Relaxed surfaces of Nb4N5 (I4/m)

Miller indices refer to the conventional cell with roughly a = 6.9 Å, c = 4.3 Å. A slab's termination, or an adsorbate's site, needn't be the most stable one. Unless it was free, the lattice is the bulk crystal's, which may come from another functional.

A (001) slab (20 N and 16 Nb atoms), relaxed in r2SCAN:
36
Lattice="6.8792 0 0 0 6.8792 0 0 0 21.1997" pbc="T T F"
N 0 0 7.2
N 4.114 1.269 7.303
N 1.269 2.766 7.303
N 5.61 4.114 7.303
N 2.766 5.61 7.303
Nb 2.063 0.859 7.499
Nb 6.021 2.063 7.499
Nb 0.859 4.816 7.499
Nb 4.816 6.021 7.499
N 2.125 0.639 9.524
Nb 4.129 1.503 9.464
N 6.24 2.125 9.524
Nb 1.503 2.75 9.464
N 3.44 3.44 9.531
Nb 5.376 4.129 9.464
N 0.639 4.754 9.524
Nb 2.75 5.376 9.464
N 4.754 6.24 9.524
N 0 0 11.668
Nb 1.937 0.689 11.736
N 4.078 1.314 11.676
Nb 6.19 1.937 11.736
N 1.314 2.801 11.676
N 5.565 4.078 11.676
Nb 0.689 4.942 11.736
N 2.801 5.565 11.676
Nb 4.942 6.19 11.736
Nb 4.298 1.377 13.701
Nb 1.377 2.581 13.701
Nb 5.503 4.298 13.701
Nb 2.581 5.503 13.701
N 2.17 0.674 13.896
N 6.205 2.17 13.896
N 0.674 4.709 13.896
N 4.709 6.205 13.896
N 3.44 3.44 14

A (001) slab with H added as an adsorbate (1 H, 20 N and 16 Nb atoms), relaxed in r2SCAN with the first 18 atoms held:
37
Lattice="6.8792 0 0 0 6.8792 0 0 0 21.1997" pbc="T T F"
N 0 0 5.95
N 4.114 1.269 6.053
N 1.269 2.766 6.053
N 5.61 4.114 6.053
N 2.766 5.61 6.053
Nb 2.063 0.859 6.249
Nb 6.021 2.063 6.249
Nb 0.859 4.816 6.249
Nb 4.816 6.021 6.249
Nb 4.129 1.503 8.214
Nb 1.503 2.75 8.214
Nb 5.376 4.129 8.214
Nb 2.75 5.376 8.214
N 2.125 0.639 8.274
N 6.24 2.125 8.274
N 3.44 3.44 8.281
N 0.639 4.754 8.274
N 4.754 6.24 8.274
N 0 0 10.397
N 4.074 1.321 10.429
N 1.32 2.805 10.429
N 5.559 4.074 10.429
N 2.805 5.559 10.429
Nb 1.941 0.691 10.476
Nb 6.188 1.941 10.476
Nb 0.691 4.938 10.476
Nb 4.938 6.188 10.476
Nb 4.328 1.293 12.455
Nb 1.293 2.551 12.455
Nb 5.587 4.328 12.454
Nb 2.551 5.587 12.455
N 2.164 0.689 12.668
N 6.191 2.165 12.668
N 0.688 4.715 12.668
N 4.715 6.191 12.668
N 3.439 3.439 12.979
H 3.44 3.44 14.006

A (001) slab with H added as an adsorbate (1 H, 20 N and 16 Nb atoms), relaxed in r2SCAN with the first 18 atoms held:
37
Lattice="6.8792 0 0 0 6.8792 0 0 0 21.1997" pbc="T T F"
N 0 0 5.95
N 4.114 1.269 6.053
N 1.269 2.766 6.053
N 5.61 4.114 6.053
N 2.766 5.61 6.053
Nb 2.063 0.859 6.249
Nb 6.021 2.063 6.249
Nb 0.859 4.816 6.249
Nb 4.816 6.021 6.249
Nb 4.129 1.503 8.214
Nb 1.503 2.75 8.214
Nb 5.376 4.129 8.214
Nb 2.75 5.376 8.214
N 2.125 0.639 8.274
N 6.24 2.125 8.274
N 3.44 3.44 8.281
N 0.639 4.754 8.274
N 4.754 6.24 8.274
N 0.025 0.019 10.411
Nb 1.954 0.708 10.393
N 4.065 1.329 10.447
N 1.322 2.802 10.393
N 5.58 4.094 10.408
N 2.824 5.569 10.434
Nb 6.185 1.94 10.482
Nb 0.688 4.959 10.484
Nb 4.968 6.206 10.496
Nb 1.372 2.785 12.402
Nb 2.707 5.306 12.427
Nb 4.321 1.425 12.475
Nb 5.596 4.288 12.452
N 2.137 0.69 12.641
N 6.219 2.163 12.643
N 4.69 6.22 12.639
N 0.691 4.809 12.698
N 3.482 3.426 12.767
H 1.293 0.371 13.126

A (001) slab (20 N and 16 Nb atoms), relaxed in HSE06+D4 with the first 18 atoms held:
36
Lattice="6.8792 0 0 0 6.8792 0 0 0 21.1997" pbc="T T F"
N 0 0 5.95
N 4.114 1.269 6.053
N 1.269 2.766 6.053
N 5.61 4.114 6.053
N 2.766 5.61 6.053
Nb 2.063 0.859 6.249
Nb 6.021 2.063 6.249
Nb 0.859 4.816 6.249
Nb 4.816 6.021 6.249
Nb 4.129 1.503 8.214
Nb 1.503 2.75 8.214
Nb 5.376 4.129 8.214
Nb 2.75 5.376 8.214
N 2.125 0.639 8.274
N 6.24 2.125 8.274
N 3.44 3.44 8.281
N 0.639 4.754 8.274
N 4.754 6.24 8.274
N 0 0 10.409
N 4.089 1.306 10.392
N 1.306 2.791 10.392
N 5.574 4.089 10.392
N 2.791 5.574 10.392
Nb 1.931 0.683 10.454
Nb 6.196 1.931 10.454
Nb 0.683 4.948 10.454
Nb 4.948 6.196 10.454
Nb 4.328 1.371 12.392
Nb 1.371 2.551 12.392
Nb 5.508 4.328 12.392
Nb 2.551 5.508 12.392
N 2.189 0.679 12.593
N 6.2 2.189 12.593
N 0.679 4.69 12.593
N 4.69 6.2 12.593
N 3.44 3.44 12.655

A (001) slab with H added as an adsorbate (1 H, 20 N and 16 Nb atoms), relaxed in HSE06+D4 with the first 18 atoms held:
37
Lattice="6.8792 0 0 0 6.8792 0 0 0 21.1997" pbc="T T F"
N 0 0 5.95
N 4.114 1.269 6.053
N 1.269 2.766 6.053
N 5.61 4.114 6.053
N 2.766 5.61 6.053
Nb 2.063 0.859 6.249
Nb 6.021 2.063 6.249
Nb 0.859 4.816 6.249
Nb 4.816 6.021 6.249
Nb 4.129 1.503 8.214
Nb 1.503 2.75 8.214
Nb 5.376 4.129 8.214
Nb 2.75 5.376 8.214
N 2.125 0.639 8.274
N 6.24 2.125 8.274
N 3.44 3.44 8.281
N 0.639 4.754 8.274
N 4.754 6.24 8.274
N 0 0 10.379
Nb 1.937 0.684 10.441
N 4.086 1.313 10.396
Nb 6.195 1.937 10.441
N 1.313 2.793 10.396
N 5.566 4.086 10.396
Nb 0.684 4.942 10.441
N 2.794 5.566 10.396
Nb 4.942 6.195 10.441
Nb 4.351 1.286 12.396
Nb 1.286 2.528 12.397
Nb 5.594 4.352 12.396
Nb 2.527 5.594 12.396
N 2.176 0.694 12.611
N 6.185 2.177 12.611
N 0.694 4.703 12.611
N 4.703 6.185 12.61
N 3.439 3.439 12.864
H 3.44 3.44 13.89
